Relaxed structures: amorphous Sn56In27Si17 oxide

A learned potential made each cell by melting and quenching, and DFT then relaxed it at 0 K.

A cell of the glass, with its volume free (In10O67Si6Sn20), relaxed in r2SCAN+rVV10:
103
Lattice="10.9865 0 0 0 10.9865 0 0 0 10.9865" pbc="T T T"
O 7.612 1.809 0.118
O 6.962 9.702 0.112
O 4.027 0.924 0.184
O 8.512 7.06 0.227
Sn 3.895 7.345 0.182
O 0.448 5.501 0.285
Sn 3.809 3.795 0.506
In 0.52 2.121 0.777
O 7.171 4.666 0.903
O 2.01 10.088 1.169
O 2.096 7.514 1.337
O 3.863 5.618 1.439
Si 0.935 6.34 1.528
O 5.177 2.934 1.632
O 4.566 8.53 1.659
In 10.973 9.591 1.696
O 5.972 0.4 1.833
O 2.459 2.642 1.779
Si 9.025 7.296 1.793
O 10.667 7.435 1.872
O 10.656 0.564 1.953
In 7.267 2.019 2.149
In 6.447 9.35 2.129
Sn 4.167 1.292 2.304
O 8.561 8.777 2.253
Si 7.306 5.107 2.43
O 10.766 3.11 2.627
O 8.629 6.039 2.691
Sn 2.832 8.986 2.676
O 1.409 5.509 2.826
O 6.077 5.974 2.954
O 7.685 3.742 3.257
O 3.635 10.648 3.325
O 8.368 0.81 3.524
Sn 1.519 3.631 3.549
Sn 4.197 5.823 3.546
Sn 10.336 1.398 3.748
O 1.107 9.14 3.74
O 3.497 4.003 4.035
O 3.775 7.797 3.998
O 4.971 1.647 4.131
O 6.433 9.731 4.156
O 1.219 1.836 4.493
Sn 8.222 10.242 4.924
O 10.262 10.673 4.953
In 4.832 10.676 5.112
In 8.501 3.939 5.221
O 9.667 2.354 5.42
O 0.668 4.333 5.372
O 2.531 6.108 5.363
O 5.187 6.219 5.375
O 8.576 8.391 5.415
In 4.471 2.873 5.721
Sn 0.852 9.672 5.724
O 6.561 3.574 5.851
O 2.737 10.7 5.887
Si 1.121 5.748 6.027
O 10.926 6.829 5.984
Sn 3.79 7.546 6.061
O 8.267 5.698 6.309
O 7.547 0.196 6.502
In 0.43 2.554 6.582
O 5.074 8.987 6.62
O 5.091 1.039 6.733
O 2.604 2.308 6.811
Sn 6.249 5.289 6.758
O 2.05 8.357 6.787
Sn 9.234 7.45 6.985
Si 2.577 0.717 7.196
O 0.873 0.476 7.313
O 4.503 4.287 7.283
O 10.629 9.109 7.427
Si 6.454 0.669 7.569
O 1.511 5.542 7.67
O 4.123 6.919 7.951
O 10.222 3.271 8.109
O 6.609 6.421 8.295
O 7.907 8.489 8.356
O 3.297 0.29 8.531
O 6.856 1.915 8.542
Sn 1.221 7.562 8.494
Sn 5.564 8.417 8.561
Sn 3.346 5.06 8.684
O 10.31 6.813 8.748
O 6.073 10.475 8.694
O 9.147 0.474 8.993
Sn 10.892 10.621 8.988
O 8.223 4.444 9.303
Sn 8.674 2.388 9.427
O 1.413 9.295 9.408
In 10.402 4.827 9.597
O 2.507 6.594 9.839
O 2.524 3.721 9.976
O 4.95 4.705 10.027
O 4.063 9.023 9.957
O 1.064 0.803 10.209
Sn 6.81 5.534 10.163
Sn 8.426 8.828 10.207
Sn 2.756 10.591 10.307
O 5.822 7.287 10.466
In 6.057 0.561 10.556
O 10.059 3.082 10.74
O 10.176 9.506 10.678

A cell of the glass, with its volume free (In10O67Si6Sn20), relaxed in r2SCAN+rVV10:
103
Lattice="10.9681 0 0 0 10.9681 0 0 0 10.9681" pbc="T T T"
Sn 5.42 0.837 0.083
Sn 8.732 7.894 0.109
Sn 1.521 0.277 0.169
Sn 9.37 0.676 0.247
O 0.399 5.35 0.202
In 5.863 5.622 0.318
Sn 3.335 3.482 0.508
O 7.996 2.43 0.802
O 5.102 2.583 0.884
O 1.918 9.324 0.943
O 3.433 0.585 1.031
O 4.029 5.19 1.121
O 8.886 9.731 1.12
O 6.981 7.563 1.205
O 10.928 0.545 1.55
O 4.091 8.069 1.487
Si 10.562 5.369 1.579
O 6.568 0.163 1.802
O 9.704 4.009 1.797
O 7.256 4.991 1.818
O 9.473 6.605 1.779
Sn 5.758 9.184 1.814
Si 8.139 3.625 1.931
O 2.376 2.876 2.245
Sn 2.589 8.852 2.815
In 10.17 9.739 2.789
Sn 3.39 1.119 2.926
O 0.591 5.362 2.931
Sn 7.621 6.87 3.146
O 0.685 8.34 3.228
O 4.466 10.248 3.185
O 7.784 2.965 3.391
Sn 6.992 1.14 3.46
O 1.955 10.735 3.478
O 6.395 8.501 3.558
O 9.074 0.481 3.705
O 5.096 1.903 3.709
Sn 1.461 3.685 3.843
O 9.053 8.07 3.911
O 10.819 2.53 4.03
O 3.95 4.655 4.311
In 10.673 6.833 4.313
O 3.671 7.996 4.288
O 6.812 5.732 4.56
O 2.651 2.034 4.659
Si 9.925 1.452 4.783
Sn 5.066 9.426 4.983
O 6.687 10.946 5.08
Sn 4.362 3.035 5.298
O 9.732 5.108 5.387
In 4.566 6.313 5.388
In 1.872 0.206 5.591
In 7.867 4.239 5.605
O 1.659 4.416 5.617
O 10.768 0.512 5.813
O 8.75 2.108 5.76
O 6.28 2.828 5.975
O 1.794 9.201 5.994
O 0.611 6.857 6.125
O 4.075 10.824 6.116
O 5.637 7.985 6.15
Sn 7.273 1.029 6.698
Si 1.68 7.885 6.849
Sn 0.193 4.908 6.852
O 3.092 7.012 6.923
O 3.781 2.591 7.132
O 4.947 5.164 7.249
O 7.791 6.984 7.459
O 0.166 2.998 7.589
O 1.9 0.814 7.67
O 8.794 0.023 7.859
O 8.258 4.444 7.918
O 6.411 10.438 7.864
In 10.701 0.95 8.04
Sn 3.727 10.831 8.126
In 6.139 7.998 8.157
O 7.085 2.121 8.325
In 5.348 3.315 8.318
O 10.179 5.987 8.342
O 1.145 8.131 8.334
In 2.099 2.933 8.438
O 1.624 5.169 8.39
Si 8.539 5.998 8.432
Sn 3.598 5.949 8.594
O 4.271 8.938 8.585
Si 7.673 10.39 8.922
O 4.677 1.258 9.233
O 3.685 4.062 9.492
O 7.781 8.878 9.475
Sn 8.144 3.226 9.611
O 5.199 6.787 9.645
Sn 0.656 6.706 9.662
O 2.631 10.349 9.744
O 9.756 2.195 9.818
O 10.838 10.938 9.923
O 6.438 4.073 9.984
O 8.225 6.157 10.042
O 7.53 0.397 10.236
O 2.627 6.909 10.15
O 1.945 2.269 10.486
Sn 3.474 8.682 10.544
O 10.569 8.071 10.571
O 5.306 9.786 10.909

A cell of the glass, with its volume free (In10O67Si6Sn20), relaxed in r2SCAN+rVV10:
103
Lattice="10.9961 0 0 0 10.9961 0 0 0 10.9961" pbc="T T T"
O 9.536 2.035 0.097
Sn 3.308 4.132 0.132
O 1.467 5.166 0.119
O 9.936 10.152 0.058
O 4.897 2.653 0.39
Si 4.546 7.113 0.383
O 4.996 5.517 0.529
O 1.086 9.168 0.946
In 6.818 4.549 1.029
O 10.036 7.023 0.985
Sn 1.019 7.117 0.953
O 3.077 7.006 1.082
O 5.317 8.235 1.26
O 7.213 10.919 1.319
Sn 7.358 8.858 1.433
O 7.293 2.619 1.578
O 8.982 4.624 1.601
O 7.553 6.773 1.809
Sn 5.815 1.297 1.879
Sn 9.477 2.67 2.028
Si 9.126 6.185 1.983
Sn 10.658 10.223 1.98
O 4.395 10.986 1.972
O 3.123 4.032 2.095
O 0.414 3.147 2.414
O 9.001 9.182 2.574
O 9.585 0.751 2.713
O 1.145 6.579 2.884
Sn 3.024 5.81 3.022
O 1.313 0.47 3.148
O 6.079 4.744 3.085
Sn 4.55 9.315 3.065
O 6.545 9.017 3.295
O 2.646 9.156 3.251
O 9.413 6.378 3.555
O 4.38 7.109 3.618
Sn 1.781 2.503 3.673
In 6.441 6.674 3.715
O 6.374 1.282 3.842
O 0.227 9.309 3.829
In 8.019 10.79 3.763
O 8.792 3.016 3.887
Si 1.677 10.146 4.069
O 3.622 2.009 4.21
In 6.831 3.395 4.438
O 2.342 4.57 4.465
Sn 10.838 7.395 4.487
O 4.817 10.185 4.938
O 0.569 2.491 5.327
In 9.786 4.038 5.326
O 1.693 7.523 5.358
O 7.891 5.077 5.51
O 6.506 7.583 5.516
Sn 4.695 1.133 5.641
O 2.088 10.463 5.588
O 10.927 5.664 5.68
O 7.742 10.336 5.721
O 10.39 0.063 5.909
O 9.459 8.011 5.87
Sn 1.904 5.638 6.096
O 6.019 2.63 6.167
Si 10.768 1.536 6.432
Sn 6.003 9.382 6.427
O 9.385 2.413 6.608
Sn 7.941 6.732 6.609
O 3.893 5.159 6.663
In 2.086 8.904 6.951
Sn 9.253 9.808 7.026
O 3.239 1.762 7.135
O 4.296 8.414 7.087
O 5.666 0.227 7.214
In 7.41 1.827 7.634
O 1.441 4.333 7.614
O 7.575 8.604 7.692
O 2.17 6.884 7.817
O 0.589 1.535 7.877
Sn 3.395 3.615 7.915
O 6.295 6.232 7.937
O 10.859 9.188 8.05
Sn 4.349 6.665 8.05
O 8.982 6.188 8.244
O 8.708 0.275 8.359
O 8.118 3.516 8.606
Sn 2.469 0.806 8.841
O 5.07 3.14 8.846
O 2.316 9.811 8.791
Si 8.778 4.819 9.161
Sn 1.127 5.668 9.18
O 3.394 5.211 9.332
O 10.403 4.497 9.496
In 7.194 7.332 9.46
In 0.019 2.411 9.745
O 2.323 2.879 9.717
O 4.185 0.697 9.778
O 6.727 1.428 9.787
O 4.827 7.547 9.843
Si 5.213 1.909 9.886
Sn 0.539 9.59 9.907
O 0.794 7.488 9.977
O 1.054 0.581 10.265
In 8.297 0.262 10.442
O 7.812 5.465 10.357
O 7.619 8.966 10.505

A cell of the glass, with its volume free (In8O64Si6Sn20), relaxed in r2SCAN+rVV10:
98
Lattice="10.782 0 0 0 10.782 0 0 0 10.782" pbc="T T T"
O 3.899 3.711 0.014
In 8.823 4.707 0.02
O 7.583 6.423 0.223
O 1.03 7.588 0.225
In 5.55 2.391 0.44
O 1.407 4.601 0.517
O 10.62 0.16 0.568
Si 2.432 3.366 0.745
O 9.707 2.855 0.82
O 4.155 7.585 0.911
O 4.294 0.895 1.111
O 9.473 8.661 1.142
Sn 4.356 9.624 1.337
Sn 0.648 9.298 1.481
O 7.956 0.366 1.573
O 6.445 8.857 1.648
Sn 0.869 6.094 1.707
O 2.469 9.824 1.684
O 5.378 5.529 1.842
O 9.62 5.753 1.799
In 8.08 7.309 2.016
Si 4.219 6.61 2.23
O 2.798 3.026 2.324
Sn 9.091 1.835 2.411
O 2.764 5.912 2.451
O 5.632 2.648 2.556
O 0.653 7.779 2.864
O 8.232 3.561 3.049
Sn 3.997 1.442 3.076
Sn 7.044 10.153 3.221
O 4.996 10.394 3.194
Sn 6.193 4.441 3.31
O 0.014 2.03 3.391
O 0.534 4.922 3.446
O 4.543 7.535 3.502
O 0.045 10.251 3.457
O 7.509 5.98 3.645
O 8.407 8.668 3.659
O 2.367 0.689 3.867
Sn 9.385 5.057 3.879
In 2.393 4.357 4.003
Si 0.796 0.804 4.122
O 8.055 1.044 4.088
O 4.449 4.712 4.394
Sn 10.611 8.531 4.542
O 9.623 6.815 4.906
O 4.909 1.349 5.038
O 6.525 3.706 5.159
O 6.581 9.577 5.164
In 4.22 6.71 5.337
O 2.795 2.879 5.41
Sn 7.913 2.39 5.604
Sn 7.899 7.912 5.594
O 1.419 8.934 5.583
O 9.268 4.031 5.665
O 2.362 5.82 5.706
O 0.526 0.935 5.75
O 6.157 7 6.003
Sn 4.919 10.345 6.001
O 9.401 9.242 6.054
Sn 4.756 3.104 6.16
O 3.855 8.586 6.32
O 2.974 0.039 6.823
Si 2.397 9.237 6.808
Sn 1.872 1.975 6.983
O 8.813 1.504 7.094
O 6.355 2.117 7.1
O 4.826 4.909 7.064
Si 1.575 5.525 7.078
O 0.886 4.02 7.152
O 0.242 6.496 7.17
O 8.326 6.729 7.298
In 10.053 10.637 7.462
Sn 9.655 4.906 7.61
Sn 6.547 5.848 7.594
O 5.833 10.085 7.698
O 3.536 2.755 7.89
O 7.703 4.259 7.856
O 1.782 8.749 8.205
O 0.716 1.12 8.381
O 2.315 5.908 8.47
Sn 7.678 2.303 8.713
In 3.854 4.667 8.973
O 9.637 3.341 9.066
O 5.372 6.23 9.136
Sn 0.407 7.523 9.064
O 9.979 9.161 9.057
Si 5.936 10.266 9.267
O 10.008 5.89 9.425
O 8.951 0.872 9.515
O 6.213 1.033 9.672
O 7.21 9.297 9.731
Sn 10.733 1.885 10.124
O 4.757 9.52 10.103
O 7.114 3.406 10.356
In 5.966 7.572 10.55
Sn 8.852 10.011 10.646
O 1.803 2.136 10.714

A cell of the glass, with its volume free (In10O67Si6Sn20), relaxed in r2SCAN+rVV10:
103
Lattice="10.9696 0 0 0 10.9696 0 0 0 10.9696" pbc="T T T"
In 3.973 0.517 0.028
O 2.695 7.676 0.077
O 5.517 6.966 0.237
O 8.302 0.601 0.348
Si 0.993 2.808 0.462
O 9.538 7.093 0.453
O 10.679 3.742 0.692
O 0.475 1.293 0.849
O 7.177 8.937 0.762
Sn 7.594 6.907 0.907
In 0.653 7.517 0.952
Sn 3.721 6.342 1.082
O 0.69 9.631 1.051
O 4.039 9.923 1.216
O 2.379 3.023 1.302
O 5.004 2.148 1.405
Sn 6.727 3.312 1.64
O 4.592 4.597 1.57
O 1.859 5.775 1.686
O 7.497 5.134 1.841
Si 3.835 3.203 1.934
Si 8.264 0.411 1.952
Sn 5.62 9.211 2.008
O 8.32 2.032 2.337
O 4.4 7.512 2.525
O 9.456 10.525 2.557
O 6.843 10.869 2.63
In 0.731 0.158 2.667
O 7.916 7.476 2.839
O 2.789 0.674 2.858
O 10.827 7.265 2.888
In 0.613 5.419 3.371
O 3.829 3.016 3.551
O 9.553 4.45 3.742
O 10.908 1.87 3.841
O 6.967 3.588 3.798
Sn 7.88 5.675 3.843
In 9.618 8.69 3.811
Si 3.541 1.416 4.044
O 5.257 9.323 3.98
Sn 9.021 2.562 4.249
Sn 3.654 7.96 4.289
O 0.266 10.09 4.351
O 6.114 6.241 4.537
O 2.265 6.537 4.503
O 5.1 1.156 4.566
O 1.469 4.09 4.733
Sn 6.563 10.695 4.759
O 7.972 9.296 5.025
O 7.815 1.273 5.324
In 5.606 3.154 5.343
O 8.962 6.529 5.298
O 2.829 9.495 5.275
O 2.715 1.559 5.389
Sn 0.913 2.341 5.598
O 10.922 8.015 5.685
O 4.384 4.846 5.937
Sn 2.413 5.283 6.088
Si 5.676 6.034 6.092
O 4.345 7.344 6.064
O 9.931 2.592 6.182
Sn 0.706 9.806 6.247
Si 10.183 6.738 6.325
O 6.74 4.656 6.487
O 0.282 5.579 6.672
O 5.843 10.088 6.658
O 0.915 0.773 7.045
In 7.94 8.846 7.04
Sn 3.923 9.239 6.985
O 9.757 10.235 6.956
O 6.493 7.018 7.165
O 5.648 2.418 7.328
O 1.833 3.25 7.271
Sn 9.224 1.157 7.463
O 3.718 0.171 7.606
O 1.916 8.995 7.647
O 9.42 7.326 7.669
O 2.574 5.762 8.025
O 7.624 0.159 8.237
Sn 5.575 0.665 8.214
O 8.214 2.766 8.33
Sn 2.349 1.544 8.408
Sn 6.608 3.88 8.415
In 0.905 4.646 8.684
O 4.338 8.266 8.714
O 5.225 5.135 8.962
In 2.343 7.569 9.043
O 7.262 8.548 8.993
O 9.875 4.679 9.112
Sn 5.903 7.032 9.133
O 10.196 1.311 9.29
O 4.09 1.89 9.452
Sn 9.549 6.613 9.505
O 1.998 0.115 9.822
O 0.576 6.713 9.756
O 1.456 2.938 9.855
O 7.626 6.109 9.917
O 9.669 9.5 9.868
O 5.786 10.823 10.022
Sn 7.734 10.119 10.084
In 9.225 2.999 10.248
Sn 0.112 10.763 10.445
O 7.186 3.266 10.678
